Relaxed crystal structures

Hg2SnSe4 (I-4), relaxed in HSEsol:
{"group": "I-4", "cell": {"a": 5.777, "c": 11.628}, "sites": [["Hg", "2a", 0, 0, 0], ["Hg", "2c", 0, 0.5, 0.25], ["Sn", "2b", 0, 0, 0.5], ["Se", "8g", 0.2099, 0.2715, 0.6358]]}

Tl2HgSnSe4 (I-42m), relaxed in HSEsol:
{"group": "I-42m", "cell": {"a": 7.996, "c": 6.872}, "sites": [["Tl", "4c", 0, 0.5, 0], ["Hg", "2b", 0, 0, 0.5], ["Sn", "2a", 0, 0, 0], ["Se", "8i", 0.1738, 0.1738, 0.2329]]}

SnTaSe2 (P63/mmc), relaxed in HSEsol:
{"group": "P6_3/mmc", "cell": {"a": 3.385, "c": 18.228}, "sites": [["Sn", "2a", 0, 0, 0], ["Ta", "2c", "1/3", "2/3", 0.25], ["Se", "4e", 0, 0, 0.1591]]}

Hg2MoSe2 (P3m1), relaxed in HSEsol:
{"group": "P3m1", "cell": {"a": 3.248, "c": 12.357}, "sites": [["Mo", "1b", "1/3", "2/3", 0], ["Se", "1a", 0, 0, 0.1336], ["Se", "1a", 0, 0, 0.8666], ["Hg", "1b", "1/3", "2/3", 0.3902], ["Hg", "1c", "2/3", "1/3", 0.615]]}

Ba2HgSe2 (P4/nmm), relaxed in HSEsol:
{"group": "P4/nmm", "origin": 1, "cell": {"a": 4.604, "c": 15.685}, "sites": [["Hg", "2a", 0, 0, 0], ["Ba", "2c", 0, 0.5, 0.1877], ["Se", "2c", 0, 0.5, 0.3942], ["Ba", "2c", 0, 0.5, 0.6047], ["Se", "2c", 0, 0.5, 0.8118]]}

SnSe (Pm-3m), relaxed in HSEsol:
{"group": "Pm-3m", "cell": {"a": 3.603}, "sites": [["Sn", "1a", 0, 0, 0], ["Se", "1b", 0.5, 0.5, 0.5]]}

Hg2MoSe2 (R3m), relaxed in HSEsol:
{"group": "R3m", "cell": {"a": 3.252, "c": 36.638}, "sites": [["Mo", "3a", 0, 0, 0.6667], ["Se", "3a", 0, 0, 0.045], ["Se", "3a", 0, 0, 0.955], ["Hg", "3a", 0, 0, 0.4609], ["Hg", "3a", 0, 0, 0.204]]}

Hg2WSe2 (R3m), relaxed in HSEsol:
{"group": "R3m", "cell": {"a": 3.251, "c": 36.927}, "sites": [["W", "3a", 0, 0, 0.6667], ["Se", "3a", 0, 0, 0.0451], ["Se", "3a", 0, 0, 0.955], ["Hg", "3a", 0, 0, 0.4617], ["Hg", "3a", 0, 0, 0.203]]}

Ra2HgSe2 (P4/nmm), relaxed in HSEsol:
{"group": "P4/nmm", "origin": 1, "cell": {"a": 4.74, "c": 15.936}, "sites": [["Hg", "2a", 0, 0, 0], ["Ra", "2c", 0, 0.5, 0.1839], ["Se", "2c", 0, 0.5, 0.3928], ["Ra", "2c", 0, 0.5, 0.6062], ["Se", "2c", 0, 0.5, 0.8158]]}

Hg2MoSe2 (P-3m1), relaxed in HSEsol:
{"group": "P-3m1", "cell": {"a": 3.238, "c": 23.883}, "sites": [["Mo", "2d", "1/3", "2/3", 0.1399], ["Se", "2d", "1/3", "2/3", 0.9292], ["Se", "2d", "1/3", "2/3", 0.7909], ["Hg", "2c", 0, 0, 0.3332], ["Hg", "2d", "1/3", "2/3", 0.4418]]}

Hg2MoSe2 (P63/mmc), relaxed in HSEsol:
{"group": "P6_3/mmc", "cell": {"a": 3.246, "c": 23.883}, "sites": [["Mo", "2b", 0, 0, 0.25], ["Se", "4f", "1/3", "2/3", 0.181], ["Hg", "4f", "1/3", "2/3", 0.9457]]}
